Relaxed structures from a DFT study of an adlayer of dmbd on Ru(10-11)

They can include metastable forms and reference structures, such as a clean host or a free molecule. Learned potentials proposed many of the starting structures, and made any amorphous part.

A slab (C24H40Ru96), relaxed in rev-vdW-DF2 with the first 48 atoms held:
160
Lattice="12.7002 0 0 -2.2867 12.4927 0 0 0 25" pbc="T T F"
Ru -0.196 1.928 6
Ru 6.154 1.928 6
Ru 1.54 4.01 6
Ru 7.89 4.01 6
Ru 3.275 6.092 6
Ru 9.625 6.092 6
Ru -1.339 8.174 6
Ru 5.011 8.174 6
Ru 0.396 10.256 6
Ru 6.746 10.256 6
Ru 2.132 12.338 6
Ru 8.482 12.338 6
Ru 2.401 1.528 6.343
Ru 8.751 1.528 6.343
Ru 4.136 3.61 6.343
Ru 10.486 3.61 6.343
Ru -0.478 5.692 6.343
Ru 5.872 5.692 6.343
Ru 1.257 7.774 6.343
Ru 7.607 7.774 6.343
Ru 2.993 9.856 6.343
Ru 9.343 9.856 6.343
Ru -1.622 11.938 6.343
Ru 4.728 11.938 6.343
Ru 4.419 1.61 8.058
Ru 10.769 1.61 8.058
Ru -0.196 3.692 8.058
Ru 6.154 3.692 8.058
Ru 1.54 5.774 8.058
Ru 7.89 5.774 8.058
Ru 3.275 7.856 8.058
Ru 9.625 7.856 8.058
Ru -1.339 9.939 8.058
Ru 5.011 9.939 8.058
Ru 0.396 12.021 8.058
Ru 6.746 12.021 8.058
Ru 0.665 1.21 8.401
Ru 7.015 1.21 8.401
Ru 2.401 3.292 8.401
Ru 8.751 3.292 8.401
Ru 4.136 5.374 8.401
Ru 10.486 5.374 8.401
Ru -0.478 7.456 8.401
Ru 5.872 7.456 8.401
Ru 1.257 9.539 8.401
Ru 7.607 9.539 8.401
Ru 2.993 11.621 8.401
Ru 9.343 11.621 8.401
Ru 2.669 1.305 10.144
Ru 9.018 1.304 10.144
Ru 4.407 3.378 10.146
Ru 10.757 3.378 10.145
Ru -0.202 5.468 10.146
Ru 6.149 5.468 10.145
Ru 1.525 7.551 10.144
Ru 7.875 7.551 10.144
Ru 3.263 9.624 10.145
Ru 9.614 9.624 10.146
Ru -1.345 11.714 10.145
Ru 5.005 11.714 10.146
Ru 5.279 0.897 10.47
Ru 11.629 0.897 10.47
Ru 0.635 3 10.501
Ru 6.985 3 10.501
Ru 2.396 5.056 10.47
Ru 8.746 5.056 10.47
Ru 4.136 7.143 10.47
Ru 10.486 7.143 10.47
Ru -0.508 9.246 10.501
Ru 5.842 9.246 10.501
Ru 1.253 11.303 10.47
Ru 7.603 11.303 10.47
Ru 4.45 5.113 12.106
Ru 10.8 5.113 12.106
Ru 3.307 11.359 12.106
Ru 9.657 11.36 12.106
Ru 0.999 0.917 12.173
Ru 7.347 0.917 12.174
Ru 2.749 3.019 12.174
Ru 9.1 3.018 12.173
Ru -0.146 7.163 12.174
Ru 6.205 7.163 12.173
Ru 1.606 9.264 12.173
Ru 7.956 9.264 12.174
Ru 3.56 0.563 12.397
Ru 9.909 0.562 12.397
Ru 2.416 6.808 12.397
Ru 8.767 6.809 12.397
Ru 11.658 2.615 12.55
Ru 0.709 4.719 12.55
Ru 7.061 4.719 12.55
Ru 4.164 8.862 12.55
Ru -0.432 10.966 12.549
Ru 5.917 10.965 12.55
Ru 5.307 2.617 12.55
Ru 10.514 8.864 12.55
H 1.064 1.317 14.158
H 7.41 1.323 14.162
C -0.039 1.577 14.172
C 6.309 1.587 14.177
H 2.363 2.885 14.161
H 8.717 2.882 14.158
C 1.903 3.92 14.176
C 8.262 3.921 14.172
H -0.083 7.568 14.161
H 6.269 7.565 14.159
C -1.184 7.834 14.176
C 5.166 7.827 14.173
H 1.225 9.127 14.157
H 7.572 9.128 14.159
C 0.77 10.166 14.171
C 7.114 10.165 14.174
H 5.728 0.768 14.61
H 12.084 0.754 14.602
C -0.406 2.898 14.649
C 5.948 2.912 14.649
C 0.535 4.035 14.649
C 6.897 4.043 14.649
H 2.604 4.64 14.609
H 8.968 4.637 14.602
H 4.587 7.006 14.605
H 10.935 7.015 14.61
C -1.544 9.159 14.649
C 4.803 9.15 14.649
C -0.595 10.289 14.649
C 5.748 10.284 14.649
H 1.476 10.883 14.601
H 7.817 10.883 14.606
H 4.125 2.12 15.497
H 10.476 2.092 15.499
H 0.985 5.972 15.496
H 7.36 5.978 15.496
H 2.982 8.351 15.496
H 9.334 8.367 15.498
H -0.129 12.223 15.498
H 6.206 12.219 15.499
C 4.833 2.942 15.674
C 11.182 2.916 15.678
H 4.267 3.882 15.664
H 10.614 3.854 15.678
C 0.304 5.127 15.673
C 6.678 5.135 15.677
H -0.723 5.514 15.663
H 5.652 5.525 15.675
C 3.689 9.173 15.676
C 10.042 9.188 15.675
H 3.123 10.113 15.672
H 9.477 10.129 15.666
C -0.811 11.379 15.679
C 5.523 11.375 15.676
H -1.836 11.77 15.68
H 4.497 11.764 15.671
H 5.25 2.818 16.692
H 11.605 2.785 16.693
H 0.501 4.739 16.691
H 6.882 4.744 16.692
H 4.109 9.044 16.692
H 10.46 9.064 16.692
H -0.605 10.987 16.693
H 5.723 10.984 16.692

A slab (C24H40Ru96), relaxed in rev-vdW-DF2 with the first 48 atoms held:
160
Lattice="12.7002 0 0 -2.2867 12.4927 0 0 0 25" pbc="T T F"
Ru -0.196 1.928 6
Ru 6.154 1.928 6
Ru 1.54 4.01 6
Ru 7.89 4.01 6
Ru 3.275 6.092 6
Ru 9.625 6.092 6
Ru -1.339 8.174 6
Ru 5.011 8.174 6
Ru 0.396 10.256 6
Ru 6.746 10.256 6
Ru 2.132 12.338 6
Ru 8.482 12.338 6
Ru 2.401 1.528 6.343
Ru 8.751 1.528 6.343
Ru 4.136 3.61 6.343
Ru 10.486 3.61 6.343
Ru -0.478 5.692 6.343
Ru 5.872 5.692 6.343
Ru 1.257 7.774 6.343
Ru 7.607 7.774 6.343
Ru 2.993 9.856 6.343
Ru 9.343 9.856 6.343
Ru -1.622 11.938 6.343
Ru 4.728 11.938 6.343
Ru 4.419 1.61 8.058
Ru 10.769 1.61 8.058
Ru -0.196 3.692 8.058
Ru 6.154 3.692 8.058
Ru 1.54 5.774 8.058
Ru 7.89 5.774 8.058
Ru 3.275 7.856 8.058
Ru 9.625 7.856 8.058
Ru -1.339 9.939 8.058
Ru 5.011 9.939 8.058
Ru 0.396 12.021 8.058
Ru 6.746 12.021 8.058
Ru 0.665 1.21 8.401
Ru 7.015 1.21 8.401
Ru 2.401 3.292 8.401
Ru 8.751 3.292 8.401
Ru 4.136 5.374 8.401
Ru 10.486 5.374 8.401
Ru -0.478 7.456 8.401
Ru 5.872 7.456 8.401
Ru 1.257 9.539 8.401
Ru 7.607 9.539 8.401
Ru 2.993 11.621 8.401
Ru 9.343 11.621 8.401
Ru 9.03 1.31 10.137
Ru 4.399 3.388 10.137
Ru 10.764 3.383 10.134
Ru -0.201 5.474 10.149
Ru 6.143 5.46 10.149
Ru 7.909 7.549 10.122
Ru 3.254 9.638 10.129
Ru 9.616 9.624 10.14
Ru -1.35 11.728 10.15
Ru 4.993 11.703 10.129
Ru 2.652 1.293 10.157
Ru 1.512 7.543 10.165
Ru 5.26 0.923 10.484
Ru 11.617 0.885 10.468
Ru 0.631 2.999 10.495
Ru 7.008 2.97 10.486
Ru 2.409 5.074 10.468
Ru 8.736 5.051 10.48
Ru 10.484 7.132 10.472
Ru 4.132 7.172 10.491
Ru 5.866 9.218 10.488
Ru -0.516 9.25 10.499
Ru 1.278 11.312 10.477
Ru 7.596 11.282 10.486
Ru 9.1 3.033 12.138
Ru 2.692 3.056 12.129
Ru 4.476 5.083 12.104
Ru 10.787 5.118 12.124
Ru 1.558 9.305 12.131
Ru 3.309 11.326 12.135
Ru 9.638 11.353 12.123
Ru 0.958 0.935 12.171
Ru 7.333 0.995 12.188
Ru -0.177 7.174 12.169
Ru 6.152 7.173 12.186
Ru 7.955 9.288 12.163
Ru 3.547 0.568 12.428
Ru 9.92 0.576 12.403
Ru 7.039 4.691 12.419
Ru 2.428 6.809 12.436
Ru 8.764 6.771 12.426
Ru 5.911 10.978 12.408
Ru 5.277 2.639 12.583
Ru 11.629 2.638 12.567
Ru 0.71 4.74 12.568
Ru 4.141 8.844 12.567
Ru 10.526 8.88 12.562
Ru -0.442 10.986 12.565
C 4.551 12.054 13.915
C 7.312 7.886 13.964
H 2.236 2.824 14.148
H 0.971 1.36 14.207
C -0.113 1.667 14.238
C 1.906 3.893 14.187
H 7.456 8.984 14.178
H 1.058 9.059 14.163
C 0.722 10.126 14.201
H 3.54 11.598 14.154
H 4.298 0.367 14.275
C 4.526 1.483 14.297
H 3.385 6.639 14.295
C 5.994 7.324 14.297
H -0.191 7.616 14.258
C 3.492 7.765 14.34
C -1.274 7.906 14.264
C 7.04 0.938 14.365
H 8.157 7.304 14.425
H 5.326 11.362 14.357
C 4.851 8.257 14.53
C 5.905 1.838 14.597
H 2.673 4.537 14.627
H 11.982 0.869 14.678
C -0.437 3.015 14.667
C 0.55 4.112 14.654
H 10.814 7.1 14.678
C -1.63 9.253 14.665
C -0.64 10.352 14.653
H 1.48 10.767 14.659
H 9.103 0.52 14.851
H 3.802 1.996 14.938
H 6.84 5.415 14.86
H 2.736 8.228 14.984
H 8.618 2.213 15.109
H 5.078 5.527 15.099
C 8.278 1.175 15.192
C 6.019 6.091 15.166
H 10.481 4.012 15.448
H 9.299 10.286 15.42
H 1.084 6.043 15.465
H -0.103 12.277 15.483
H 6.974 3.45 15.62
H 9.266 8.519 15.613
C 9.917 9.4 15.637
H 5.982 9.809 15.577
H 10.514 2.247 15.655
C 6.063 2.847 15.714
C 11.131 3.149 15.663
H 5.202 3.524 15.749
C 0.386 5.22 15.673
H -0.631 5.631 15.693
C 5.047 9.237 15.673
C -0.806 11.456 15.677
H -1.821 11.873 15.691
H 4.209 9.946 15.757
H 6.187 6.361 16.229
H 8.091 0.951 16.262
H 5.104 8.678 16.626
H 6.114 2.317 16.684
H 11.533 3.272 16.685
H 0.609 4.837 16.687
H 10.297 9.498 16.671
H -0.596 11.065 16.692

A slab (C24H40Ru96), relaxed in rev-vdW-DF2 with the first 48 atoms held:
160
Lattice="12.7002 0 0 -2.2867 12.4927 0 0 0 25" pbc="T T F"
Ru -0.196 1.928 6
Ru 6.154 1.928 6
Ru 1.54 4.01 6
Ru 7.89 4.01 6
Ru 3.275 6.092 6
Ru 9.625 6.092 6
Ru -1.339 8.174 6
Ru 5.011 8.174 6
Ru 0.396 10.256 6
Ru 6.746 10.256 6
Ru 2.132 12.338 6
Ru 8.482 12.338 6
Ru 2.401 1.528 6.343
Ru 8.751 1.528 6.343
Ru 4.136 3.61 6.343
Ru 10.486 3.61 6.343
Ru -0.478 5.692 6.343
Ru 5.872 5.692 6.343
Ru 1.257 7.774 6.343
Ru 7.607 7.774 6.343
Ru 2.993 9.856 6.343
Ru 9.343 9.856 6.343
Ru -1.622 11.938 6.343
Ru 4.728 11.938 6.343
Ru 4.419 1.61 8.058
Ru 10.769 1.61 8.058
Ru -0.196 3.692 8.058
Ru 6.154 3.692 8.058
Ru 1.54 5.774 8.058
Ru 7.89 5.774 8.058
Ru 3.275 7.856 8.058
Ru 9.625 7.856 8.058
Ru -1.339 9.939 8.058
Ru 5.011 9.939 8.058
Ru 0.396 12.021 8.058
Ru 6.746 12.021 8.058
Ru 0.665 1.21 8.401
Ru 7.015 1.21 8.401
Ru 2.401 3.292 8.401
Ru 8.751 3.292 8.401
Ru 4.136 5.374 8.401
Ru 10.486 5.374 8.401
Ru -0.478 7.456 8.401
Ru 5.872 7.456 8.401
Ru 1.257 9.539 8.401
Ru 7.607 9.539 8.401
Ru 2.993 11.621 8.401
Ru 9.343 11.621 8.401
Ru 2.674 1.306 10.14
Ru 9.024 1.306 10.14
Ru 4.402 3.398 10.128
Ru 10.752 3.398 10.128
Ru 3.271 9.631 10.14
Ru 9.621 9.631 10.14
Ru -1.353 11.686 10.118
Ru 4.997 11.686 10.118
Ru -0.203 5.483 10.167
Ru 6.147 5.483 10.167
Ru 1.523 7.54 10.153
Ru 7.873 7.54 10.153
Ru 5.274 0.903 10.486
Ru 11.624 0.903 10.486
Ru 0.638 2.981 10.485
Ru 6.989 2.981 10.485
Ru 2.391 5.049 10.469
Ru 8.741 5.049 10.469
Ru 4.108 7.173 10.497
Ru 10.458 7.173 10.497
Ru -0.468 9.23 10.477
Ru 5.882 9.229 10.477
Ru 1.276 11.319 10.488
Ru 7.626 11.319 10.488
Ru 2.744 3.02 12.098
Ru 9.094 3.02 12.098
Ru 4.433 5.124 12.135
Ru 10.783 5.124 12.135
Ru 1.572 9.294 12.123
Ru 7.922 9.294 12.123
Ru 0.985 0.992 12.167
Ru 7.336 0.991 12.167
Ru -0.143 7.206 12.172
Ru 6.207 7.206 12.172
Ru 3.303 11.32 12.17
Ru 9.653 11.32 12.17
Ru 3.582 0.578 12.4
Ru 9.932 0.577 12.401
Ru 0.682 4.71 12.445
Ru 7.033 4.71 12.445
Ru -0.437 10.985 12.421
Ru 5.913 10.985 12.421
Ru 5.295 2.649 12.593
Ru 11.645 2.649 12.593
Ru 2.411 6.777 12.565
Ru 8.761 6.777 12.565
Ru 4.168 8.867 12.563
Ru 10.518 8.867 12.562
C -1.752 12.213 13.965
C 4.597 12.213 13.966
H 1.058 3.814 14.248
H 7.409 3.814 14.247
H 4.577 5.631 14.159
H 10.927 5.631 14.159
C 3.466 5.769 14.194
C 9.816 5.77 14.194
H 3.548 11.884 14.206
H 9.899 11.884 14.207
C 0.868 1.122 14.27
C 7.218 1.122 14.27
C -0.035 3.502 14.321
C 6.316 3.502 14.32
H -0.577 7.139 14.254
H 5.772 7.141 14.256
C -1.066 8.149 14.263
C 5.282 8.15 14.265
H -1.024 11.487 14.424
H 5.325 11.487 14.425
C -0.249 2.076 14.537
C 6.101 2.076 14.537
H 2.971 4.9 14.637
H 9.321 4.902 14.638
C 2.998 7.064 14.656
C 9.349 7.065 14.656
C 3.891 8.242 14.666
C 10.244 8.242 14.666
H -0.39 8.899 14.683
H 5.957 8.9 14.686
H 2.918 0.642 14.774
H 9.267 0.641 14.775
H 2.488 2.351 15.031
H 8.838 2.35 15.031
H -0.607 4.159 14.986
H 5.744 4.159 14.985
C 2.107 1.323 15.105
C 8.457 1.322 15.105
H 2.538 9.787 15.412
H 8.894 9.789 15.415
H 1.204 6.175 15.474
H 7.555 6.18 15.474
C 3.526 9.352 15.632
C 9.882 9.353 15.633
H 4.266 10.16 15.601
H 10.623 10.159 15.601
H 4.833 0.699 15.666
H 11.183 0.698 15.666
C 5.254 1.711 15.741
C 11.604 1.711 15.74
C 1.88 7.019 15.677
C 8.231 7.022 15.676
H 1.282 7.938 15.694
H 7.634 7.942 15.692
H 4.434 2.423 15.898
H 10.784 2.422 15.898
H 1.908 1.098 16.174
H 8.257 1.099 16.174
H 5.893 1.733 16.644
H 12.243 1.732 16.644
H 2.301 6.877 16.691
H 8.651 6.882 16.691
H 3.503 8.968 16.668
H 9.86 8.967 16.669

A slab (C24H40Ru96), relaxed in rev-vdW-DF2 with the first 48 atoms held:
160
Lattice="12.7002 0 0 -2.2867 12.4927 0 0 0 25" pbc="T T F"
Ru -0.196 1.928 6
Ru 6.154 1.928 6
Ru 1.54 4.01 6
Ru 7.89 4.01 6
Ru 3.275 6.092 6
Ru 9.625 6.092 6
Ru -1.339 8.174 6
Ru 5.011 8.174 6
Ru 0.396 10.256 6
Ru 6.746 10.256 6
Ru 2.132 12.338 6
Ru 8.482 12.338 6
Ru 2.401 1.528 6.343
Ru 8.751 1.528 6.343
Ru 4.136 3.61 6.343
Ru 10.486 3.61 6.343
Ru -0.478 5.692 6.343
Ru 5.872 5.692 6.343
Ru 1.257 7.774 6.343
Ru 7.607 7.774 6.343
Ru 2.993 9.856 6.343
Ru 9.343 9.856 6.343
Ru -1.622 11.938 6.343
Ru 4.728 11.938 6.343
Ru 4.419 1.61 8.058
Ru 10.769 1.61 8.058
Ru -0.196 3.692 8.058
Ru 6.154 3.692 8.058
Ru 1.54 5.774 8.058
Ru 7.89 5.774 8.058
Ru 3.275 7.856 8.058
Ru 9.625 7.856 8.058
Ru -1.339 9.939 8.058
Ru 5.011 9.939 8.058
Ru 0.396 12.021 8.058
Ru 6.746 12.021 8.058
Ru 0.665 1.21 8.401
Ru 7.015 1.21 8.401
Ru 2.401 3.292 8.401
Ru 8.751 3.292 8.401
Ru 4.136 5.374 8.401
Ru 10.486 5.374 8.401
Ru -0.478 7.456 8.401
Ru 5.872 7.456 8.401
Ru 1.257 9.539 8.401
Ru 7.607 9.539 8.401
Ru 2.993 11.621 8.401
Ru 9.343 11.621 8.401
Ru 9.03 1.31 10.138
Ru 4.399 3.388 10.137
Ru 10.764 3.383 10.134
Ru -0.201 5.474 10.149
Ru 6.143 5.46 10.149
Ru 7.908 7.549 10.122
Ru 3.254 9.638 10.129
Ru 9.616 9.624 10.14
Ru -1.35 11.728 10.149
Ru 4.993 11.703 10.129
Ru 2.652 1.293 10.156
Ru 1.512 7.543 10.165
Ru 5.26 0.923 10.484
Ru 11.617 0.885 10.468
Ru 0.631 2.999 10.495
Ru 7.008 2.97 10.486
Ru 2.409 5.074 10.468
Ru 8.736 5.051 10.481
Ru 10.484 7.132 10.472
Ru 4.132 7.172 10.491
Ru 5.866 9.219 10.488
Ru -0.516 9.251 10.499
Ru 1.278 11.312 10.476
Ru 7.596 11.282 10.486
Ru 9.1 3.033 12.138
Ru 2.692 3.056 12.129
Ru 4.476 5.084 12.104
Ru 10.787 5.118 12.124
Ru 1.558 9.305 12.131
Ru 3.309 11.327 12.135
Ru 9.638 11.353 12.123
Ru 0.958 0.935 12.171
Ru 7.333 0.994 12.188
Ru -0.178 7.174 12.169
Ru 6.152 7.174 12.185
Ru 7.955 9.289 12.163
Ru 3.547 0.568 12.428
Ru 9.92 0.576 12.403
Ru 7.038 4.691 12.42
Ru 2.428 6.809 12.435
Ru 8.764 6.772 12.426
Ru 5.911 10.978 12.408
Ru 5.278 2.639 12.584
Ru 11.629 2.638 12.568
Ru 0.709 4.74 12.567
Ru 4.141 8.844 12.567
Ru 10.526 8.88 12.562
Ru -0.442 10.986 12.565
C 4.552 12.057 13.915
C 7.312 7.887 13.963
H 2.24 2.829 14.148
H 0.979 1.359 14.202
C -0.107 1.664 14.234
C 1.907 3.896 14.187
H 7.457 8.985 14.178
H 1.059 9.057 14.161
C 0.723 10.124 14.2
H 3.541 11.599 14.152
H 4.298 0.364 14.275
C 4.524 1.48 14.296
H 3.387 6.637 14.293
C 5.995 7.324 14.297
H -0.19 7.615 14.257
C 3.493 7.763 14.34
C -1.273 7.905 14.263
C 7.037 0.941 14.367
H 8.157 7.306 14.425
H 5.327 11.365 14.358
C 4.852 8.256 14.529
C 5.901 1.839 14.598
H 2.672 4.542 14.628
H 11.991 0.864 14.674
C -0.434 3.011 14.666
C 0.55 4.11 14.655
H 10.815 7.099 14.677
C -1.629 9.252 14.664
C -0.638 10.35 14.653
H 1.481 10.764 14.659
H 9.102 0.528 14.854
H 3.799 1.993 14.938
H 6.84 5.414 14.859
H 2.736 8.225 14.984
H 8.613 2.219 15.115
H 5.079 5.529 15.101
C 8.275 1.18 15.195
C 6.02 6.092 15.166
H 9.3 10.286 15.42
H 10.488 4.002 15.459
H 1.077 6.043 15.467
H -0.099 12.274 15.484
H 10.518 2.236 15.648
H 6.966 3.451 15.624
H 9.267 8.519 15.613
C 9.918 9.4 15.637
H 5.982 9.811 15.575
C 6.055 2.847 15.716
C 11.137 3.136 15.664
H 5.193 3.523 15.749
C 0.381 5.217 15.674
H -0.637 5.625 15.693
C 5.046 9.238 15.671
C -0.803 11.453 15.678
H -1.817 11.872 15.694
H 4.208 9.946 15.754
H 6.19 6.363 16.229
H 8.087 0.954 16.264
H 5.103 8.679 16.625
H 6.104 2.317 16.687
H 11.54 3.247 16.688
H 0.604 4.835 16.688
H 10.298 9.499 16.67
H -0.592 11.06 16.692

A slab (C30H50Ru96), relaxed in rev-vdW-DF2 with the first 48 atoms held:
176
Lattice="12.7002 0 0 -2.2867 12.4927 0 0 0 25" pbc="T T F"
Ru -0.196 1.928 6
Ru 6.154 1.928 6
Ru 1.54 4.01 6
Ru 7.89 4.01 6
Ru 3.275 6.092 6
Ru 9.625 6.092 6
Ru -1.339 8.174 6
Ru 5.011 8.174 6
Ru 0.396 10.256 6
Ru 6.746 10.256 6
Ru 2.132 12.338 6
Ru 8.482 12.338 6
Ru 2.401 1.528 6.343
Ru 8.751 1.528 6.343
Ru 4.136 3.61 6.343
Ru 10.486 3.61 6.343
Ru -0.478 5.692 6.343
Ru 5.872 5.692 6.343
Ru 1.257 7.774 6.343
Ru 7.607 7.774 6.343
Ru 2.993 9.856 6.343
Ru 9.343 9.856 6.343
Ru -1.622 11.938 6.343
Ru 4.728 11.938 6.343
Ru 4.419 1.61 8.058
Ru 10.769 1.61 8.058
Ru -0.196 3.692 8.058
Ru 6.154 3.692 8.058
Ru 1.54 5.774 8.058
Ru 7.89 5.774 8.058
Ru 3.275 7.856 8.058
Ru 9.625 7.856 8.058
Ru -1.339 9.939 8.058
Ru 5.011 9.939 8.058
Ru 0.396 12.021 8.058
Ru 6.746 12.021 8.058
Ru 0.665 1.21 8.401
Ru 7.015 1.21 8.401
Ru 2.401 3.292 8.401
Ru 8.751 3.292 8.401
Ru 4.136 5.374 8.401
Ru 10.486 5.374 8.401
Ru -0.478 7.456 8.401
Ru 5.872 7.456 8.401
Ru 1.257 9.539 8.401
Ru 7.607 9.539 8.401
Ru 2.993 11.621 8.401
Ru 9.343 11.621 8.401
Ru 2.656 1.294 10.139
Ru 9.026 1.313 10.133
Ru 4.396 3.391 10.123
Ru 10.741 3.4 10.12
Ru 7.861 7.548 10.147
Ru 3.265 9.629 10.14
Ru -1.364 11.712 10.083
Ru 4.99 11.687 10.116
Ru -0.197 5.474 10.154
Ru 6.144 5.475 10.153
Ru 1.534 7.538 10.176
Ru 9.619 9.628 10.164
Ru 5.266 0.904 10.467
Ru 11.638 0.909 10.493
Ru 0.631 2.981 10.488
Ru 6.993 2.982 10.473
Ru 2.395 5.055 10.461
Ru 8.734 5.082 10.499
Ru 4.106 7.179 10.491
Ru 10.497 7.151 10.479
Ru -0.46 9.241 10.497
Ru 5.902 9.243 10.506
Ru 1.257 11.313 10.498
Ru 7.614 11.309 10.491
Ru 2.732 3.018 12.097
Ru 9.092 3.027 12.104
Ru 4.431 5.115 12.114
Ru 10.77 5.132 12.132
Ru 6.171 7.184 12.137
Ru 3.321 11.34 12.144
Ru 9.687 11.377 12.121
Ru 0.992 0.969 12.218
Ru 7.328 1 12.15
Ru -0.171 7.226 12.17
Ru 1.575 9.302 12.161
Ru 7.973 9.286 12.208
Ru 3.58 0.592 12.392
Ru 9.922 0.591 12.388
Ru 0.686 4.693 12.425
Ru 7.028 4.68 12.442
Ru 10.5 8.885 12.43
Ru 5.917 11.005 12.419
Ru 4.172 8.875 12.546
Ru -0.41 10.954 12.541
Ru 5.273 2.635 12.575
Ru 11.629 2.674 12.565
Ru 8.718 6.735 12.586
Ru 2.432 6.737 12.672
C 4.602 12.178 13.946
H 4.801 5.599 13.958
H 1.758 9.515 13.968
H 6.032 7.203 14.074
C 5.466 8.202 14.082
C -1.937 12.353 14.051
H 7.346 3.762 14.221
C 3.686 5.728 14.171
H 1.293 7.366 14.155
C 0.816 10.188 14.203
H 3.565 11.825 14.204
H 9.666 12.14 14.156
C 7.198 1.089 14.254
C 0.735 1.247 14.323
C 6.257 3.442 14.309
C -0.124 3.64 14.289
H 0.981 3.945 14.261
C 9.846 6.134 14.314
C 0.154 7.247 14.278
H 10.443 8.921 14.339
C 9.308 9.149 14.27
H 10.781 6.678 14.382
H 6.133 8.994 14.412
H 5.35 11.464 14.401
C 6.062 2.017 14.516
C -0.36 2.23 14.561
H 9.933 5.071 14.586
H 0.003 6.223 14.642
H 1.305 11.11 14.557
H -1.334 11.59 14.568
H 3.269 4.84 14.657
C 4.161 8.198 14.712
H 9.185 10.161 14.675
H 9.251 0.645 14.767
C 3.374 6.973 14.828
H 2.76 0.746 14.903
H -0.719 4.328 14.902
C 8.69 6.772 14.943
H 8.792 2.346 15.017
H 2.372 2.467 15.045
H 5.683 4.091 14.979
C 8.543 8.178 15.023
C 8.428 1.312 15.095
C 1.962 1.455 15.178
C -0.252 8.205 15.312
C 0.07 9.546 15.288
H 4.773 0.617 15.594
H 4.576 10.127 15.604
C 5.2 1.625 15.701
H 8.086 4.859 15.749
H 11.085 0.917 15.78
C 11.5 1.934 15.789
H 6.78 6.066 15.787
C 3.934 9.256 15.776
H 2.893 9.608 15.819
H 4.38 2.335 15.866
H 10.677 2.651 15.906
C 7.867 5.924 15.89
H 7.395 9.8 15.902
H 1.885 5.937 16.024
C 2.556 6.804 16.094
C 7.69 8.764 16.125
H 8.227 1.089 16.165
H 1.729 1.314 16.253
H 1.957 7.684 16.356
H 6.792 8.185 16.366
H 0.083 11.436 16.357
H -1.082 6.566 16.475
C -0.281 10.408 16.478
H 5.827 1.616 16.614
C -0.919 7.648 16.554
H 12.143 2.017 16.687
H 10.802 8.12 16.744
H -1.372 10.457 16.653
H 4.184 8.859 16.778
H 8.13 6.173 16.934
H 3.258 6.619 16.929
H 8.309 8.795 17.044
H 0.161 10.007 17.407
H -0.306 7.83 17.455
